Relaxed structures from a DFT study of these cases:
- octylphosphonic acid adsorbed on bare TiN(100)
- the reaction OctPO3H2 → C8H18O3P* + H* (by O-H scission, with the H going to the surface's N; OctPO3H2 = octylphosphonic acid) on bare TiN(100)

They can include metastable forms and reference structures, such as a clean host or a free molecule. Learned potentials proposed many of the starting structures, and made any amorphous part.

A slab (C8H19N80O3PTi80), relaxed in r2SCAN+rVV10 with the first 80 atoms held:
191
Lattice="13.3585 0 0 0 13.3585 0 0 0 30" pbc="T T F"
N 0 0 6
N 6.679 0 6
Ti 4.676 0.668 6
Ti 11.355 0.668 6
N 2.672 1.336 6
N 9.351 1.336 6
Ti 0.668 2.004 6
Ti 7.347 2.004 6
N 5.343 2.672 6
N 12.023 2.672 6
Ti 3.34 3.34 6
Ti 10.019 3.34 6
N 1.336 4.008 6
N 8.015 4.008 6
Ti 6.011 4.676 6
Ti 12.691 4.676 6
N 4.008 5.343 6
N 10.687 5.343 6
Ti 2.004 6.011 6
Ti 8.683 6.011 6
N 0 6.679 6
N 6.679 6.679 6
Ti 4.676 7.347 6
Ti 11.355 7.347 6
N 2.672 8.015 6
N 9.351 8.015 6
Ti 0.668 8.683 6
Ti 7.347 8.683 6
N 5.343 9.351 6
N 12.023 9.351 6
Ti 3.34 10.019 6
Ti 10.019 10.019 6
N 1.336 10.687 6
N 8.015 10.687 6
Ti 6.011 11.355 6
Ti 12.691 11.355 6
N 4.008 12.023 6
N 10.687 12.023 6
Ti 2.004 12.691 6
Ti 8.683 12.691 6
Ti 0 0 8.112
Ti 6.679 0 8.112
N 4.676 0.668 8.112
N 11.355 0.668 8.112
Ti 2.672 1.336 8.112
Ti 9.351 1.336 8.112
N 0.668 2.004 8.112
N 7.347 2.004 8.112
Ti 5.343 2.672 8.112
Ti 12.023 2.672 8.112
N 3.34 3.34 8.112
N 10.019 3.34 8.112
Ti 1.336 4.008 8.112
Ti 8.015 4.008 8.112
N 6.011 4.676 8.112
N 12.691 4.676 8.112
Ti 4.008 5.343 8.112
Ti 10.687 5.343 8.112
N 2.004 6.011 8.112
N 8.683 6.011 8.112
Ti 0 6.679 8.112
Ti 6.679 6.679 8.112
N 4.676 7.347 8.112
N 11.355 7.347 8.112
Ti 2.672 8.015 8.112
Ti 9.351 8.015 8.112
N 0.668 8.683 8.112
N 7.347 8.683 8.112
Ti 5.343 9.351 8.112
Ti 12.023 9.351 8.112
N 3.34 10.019 8.112
N 10.019 10.019 8.112
Ti 1.336 10.687 8.112
Ti 8.015 10.687 8.112
N 6.011 11.355 8.112
N 12.691 11.355 8.112
Ti 4.008 12.023 8.112
Ti 10.687 12.023 8.112
N 2.004 12.691 8.112
N 8.683 12.691 8.112
N 0.002 0 10.237
N 6.681 0 10.236
Ti 4.677 0.681 10.231
Ti 11.363 0.663 10.221
N 2.671 1.335 10.24
N 9.35 1.334 10.235
Ti 0.67 2.002 10.22
Ti 7.332 2.029 10.234
N 12.021 2.672 10.234
Ti 3.362 3.333 10.235
Ti 10.005 3.345 10.228
N 1.336 4.006 10.237
Ti 6.017 4.662 10.211
Ti 12.686 4.675 10.214
N 4.008 5.344 10.232
N 10.687 5.345 10.238
Ti 1.999 6.014 10.226
Ti 8.674 5.989 10.238
N 6.679 6.676 10.234
N 13.354 6.681 10.235
Ti 4.679 7.349 10.23
Ti 11.355 7.35 10.217
N 2.669 8.019 10.235
N 9.353 8.013 10.237
Ti 0.666 8.688 10.221
Ti 7.35 8.685 10.231
N 5.342 9.353 10.234
N 12.023 9.352 10.237
Ti 3.338 10.02 10.221
Ti 10.023 10.025 10.224
N 1.336 10.689 10.238
N 8.017 10.688 10.234
Ti 6.01 11.347 10.215
Ti 12.69 11.356 10.226
N 4.008 12.025 10.236
N 10.689 12.024 10.234
Ti 2.001 12.691 10.223
Ti 8.687 12.686 10.218
N 5.344 2.673 10.276
N 8.013 4.006 10.27
Ti 0 0.004 12.235
Ti 2.657 1.337 12.238
Ti 9.361 1.315 12.222
Ti 12.013 2.673 12.228
Ti 1.318 3.995 12.229
Ti 3.898 5.385 12.21
Ti 10.7 5.359 12.235
Ti 0.009 6.678 12.232
Ti 6.719 6.778 12.22
Ti 2.662 8.035 12.23
Ti 9.371 8.022 12.227
Ti 12.026 9.348 12.233
Ti 5.329 9.366 12.232
Ti 1.34 10.689 12.234
Ti 8.014 10.674 12.238
Ti 4.009 12.035 12.231
Ti 10.684 12.021 12.231
Ti 6.693 13.334 12.222
N 7.361 1.966 12.334
N 4.672 0.648 12.403
N 11.359 0.66 12.39
N 0.665 2.002 12.387
Ti 5.316 2.557 12.376
N 3.326 3.349 12.373
N 10.046 3.329 12.383
Ti 8.126 3.963 12.373
N 6.004 4.73 12.399
N 12.69 4.675 12.382
N 1.985 6.019 12.402
N 8.692 6.025 12.383
N 4.672 7.353 12.391
N 11.359 7.351 12.386
N 0.665 8.692 12.388
N 7.355 8.701 12.391
N 3.336 10.023 12.39
N 10.028 10.021 12.393
N 6.011 11.352 12.385
N 12.692 11.355 12.388
N 1.997 12.689 12.388
N 8.688 12.683 12.374
H 5.885 4.645 13.409
O 5.525 2.899 14.474
O 7.921 3.796 14.453
H 8.602 13.294 14.938
H 7.059 6.027 14.958
H 7.496 8.25 15.066
H 7.036 11.163 15.067
H 5.303 6.092 15.155
H 5.828 8.748 15.211
H 8.603 10.363 15.183
P 6.741 3.323 15.279
H 10.048 12.431 15.388
C 6.25 6.002 15.702
H 7.731 1.483 15.837
C 6.715 8.479 15.803
C 7.782 10.787 15.782
C 9.162 12.921 15.805
O 7.192 2.156 16.272
H 9.514 0.404 16.408
C 6.324 4.65 16.426
C 6.44 7.215 16.611
C 7.174 9.673 16.63
C 8.325 11.943 16.617
H 5.399 4.411 16.955
H 7.491 12.469 17.095
H 7.131 4.675 17.164
H 6.344 10.068 17.226
H 7.301 7.027 17.264
H 5.575 7.349 17.268
H 7.931 9.333 17.348
H 8.936 11.538 17.431

A slab (C8H19N80O3PTi80), relaxed in r2SCAN+rVV10 with the first 80 atoms held:
191
Lattice="13.3585 0 0 0 13.3585 0 0 0 30" pbc="T T F"
N 0 0 6
N 6.679 0 6
Ti 4.676 0.668 6
Ti 11.355 0.668 6
N 2.672 1.336 6
N 9.351 1.336 6
Ti 0.668 2.004 6
Ti 7.347 2.004 6
N 5.343 2.672 6
N 12.023 2.672 6
Ti 3.34 3.34 6
Ti 10.019 3.34 6
N 1.336 4.008 6
N 8.015 4.008 6
Ti 6.011 4.676 6
Ti 12.691 4.676 6
N 4.008 5.343 6
N 10.687 5.343 6
Ti 2.004 6.011 6
Ti 8.683 6.011 6
N 0 6.679 6
N 6.679 6.679 6
Ti 4.676 7.347 6
Ti 11.355 7.347 6
N 2.672 8.015 6
N 9.351 8.015 6
Ti 0.668 8.683 6
Ti 7.347 8.683 6
N 5.343 9.351 6
N 12.023 9.351 6
Ti 3.34 10.019 6
Ti 10.019 10.019 6
N 1.336 10.687 6
N 8.015 10.687 6
Ti 6.011 11.355 6
Ti 12.691 11.355 6
N 4.008 12.023 6
N 10.687 12.023 6
Ti 2.004 12.691 6
Ti 8.683 12.691 6
Ti 0 0 8.112
Ti 6.679 0 8.112
N 4.676 0.668 8.112
N 11.355 0.668 8.112
Ti 2.672 1.336 8.112
Ti 9.351 1.336 8.112
N 0.668 2.004 8.112
N 7.347 2.004 8.112
Ti 5.343 2.672 8.112
Ti 12.023 2.672 8.112
N 3.34 3.34 8.112
N 10.019 3.34 8.112
Ti 1.336 4.008 8.112
Ti 8.015 4.008 8.112
N 6.011 4.676 8.112
N 12.691 4.676 8.112
Ti 4.008 5.343 8.112
Ti 10.687 5.343 8.112
N 2.004 6.011 8.112
N 8.683 6.011 8.112
Ti 0 6.679 8.112
Ti 6.679 6.679 8.112
N 4.676 7.347 8.112
N 11.355 7.347 8.112
Ti 2.672 8.015 8.112
Ti 9.351 8.015 8.112
N 0.668 8.683 8.112
N 7.347 8.683 8.112
Ti 5.343 9.351 8.112
Ti 12.023 9.351 8.112
N 3.34 10.019 8.112
N 10.019 10.019 8.112
Ti 1.336 10.687 8.112
Ti 8.015 10.687 8.112
N 6.011 11.355 8.112
N 12.691 11.355 8.112
Ti 4.008 12.023 8.112
Ti 10.687 12.023 8.112
N 2.004 12.691 8.112
N 8.683 12.691 8.112
N 6.679 -0.001 10.233
N 13.355 0.001 10.236
Ti 4.669 0.671 10.216
Ti 11.34 0.663 10.216
N 2.674 1.339 10.235
Ti 0.667 2.004 10.228
Ti 7.363 2.003 10.233
N 5.345 2.672 10.234
N 12.022 2.67 10.237
Ti 3.339 3.347 10.222
Ti 10.013 3.316 10.235
N 1.338 4.011 10.236
N 8.014 4.009 10.239
Ti 6.009 4.677 10.223
Ti 12.692 4.678 10.23
N 4.009 5.344 10.233
N 10.685 5.343 10.237
Ti 2.01 6.012 10.225
Ti 8.682 6.012 10.221
N 0.002 6.683 10.236
N 6.679 6.677 10.234
Ti 4.676 7.347 10.228
Ti 11.355 7.351 10.214
N 2.672 8.015 10.237
N 9.352 8.018 10.233
Ti 0.672 8.684 10.218
Ti 7.342 8.676 10.221
N 5.344 9.35 10.234
N 12.024 9.35 10.238
Ti 3.345 10.014 10.222
Ti 10.023 10.034 10.232
N 1.334 10.686 10.237
N 8.015 10.688 10.232
Ti 6.011 11.35 10.217
Ti 12.669 11.363 10.234
N 4.01 12.021 10.235
Ti 2.005 12.688 10.228
Ti 8.709 12.704 10.237
N 9.353 1.335 10.273
N 10.688 12.026 10.269
Ti 2.69 1.351 12.231
Ti 5.353 2.672 12.232
Ti 12.057 2.773 12.22
Ti 1.353 4.015 12.233
Ti 8.015 4.023 12.235
Ti 4.011 5.342 12.237
Ti 10.674 5.361 12.23
Ti 6.685 6.679 12.233
Ti 13.357 6.67 12.234
Ti 2.667 8.015 12.233
Ti 9.356 8.024 12.226
Ti 12.041 9.337 12.235
Ti 5.341 9.352 12.232
Ti 1.343 10.671 12.23
Ti 7.993 10.672 12.221
Ti 3.996 12.022 12.232
Ti 0.1 13.327 12.218
Ti 6.652 13.346 12.219
N 8.655 12.673 12.326
N 4.672 0.668 12.385
N 11.405 0.696 12.44
Ti 9.236 1.375 12.378
N 0.676 2.009 12.39
N 7.322 2.011 12.394
N 3.343 3.344 12.386
N 10.023 3.354 12.379
N 6.01 4.684 12.372
N 12.697 4.693 12.405
N 2.011 6.016 12.39
N 8.682 6.015 12.389
N 4.677 7.347 12.376
N 11.355 7.348 12.383
N 0.672 8.68 12.387
N 7.339 8.679 12.382
N 3.342 10.011 12.391
N 10.012 9.995 12.39
N 12.706 11.35 12.377
N 6.006 11.351 12.382
Ti 10.653 11.911 12.367
N 2.02 12.686 12.404
H 11.331 0.659 13.46
O 9.387 1.117 14.483
O 10.569 12.204 14.466
H 4.196 5.698 14.716
H 7.307 12.577 14.733
H 8.662 10.419 14.761
H 5.761 3.663 14.906
H 6.641 6.042 14.903
H 5.143 8.069 14.971
H 7.648 8.27 15.036
H 6.165 10.331 15
P 9.59 13.137 15.163
H 4.113 3.331 15.466
C 8.016 12.328 15.53
C 4.725 5.414 15.641
C 5.012 3.919 15.662
C 8.152 10.811 15.655
C 5.985 6.26 15.763
C 5.733 7.761 15.845
C 6.829 10.076 15.839
C 7.027 8.565 15.892
H 4.029 5.671 16.448
H 8.83 10.572 16.482
H 7.628 12.772 16.451
O 10.163 0.018 16.644
H 5.414 3.615 16.631
H 6.554 5.935 16.643
H 5.118 7.985 16.725
H 6.323 10.427 16.746
H 11.106 13.189 16.679
H 7.595 8.299 16.792
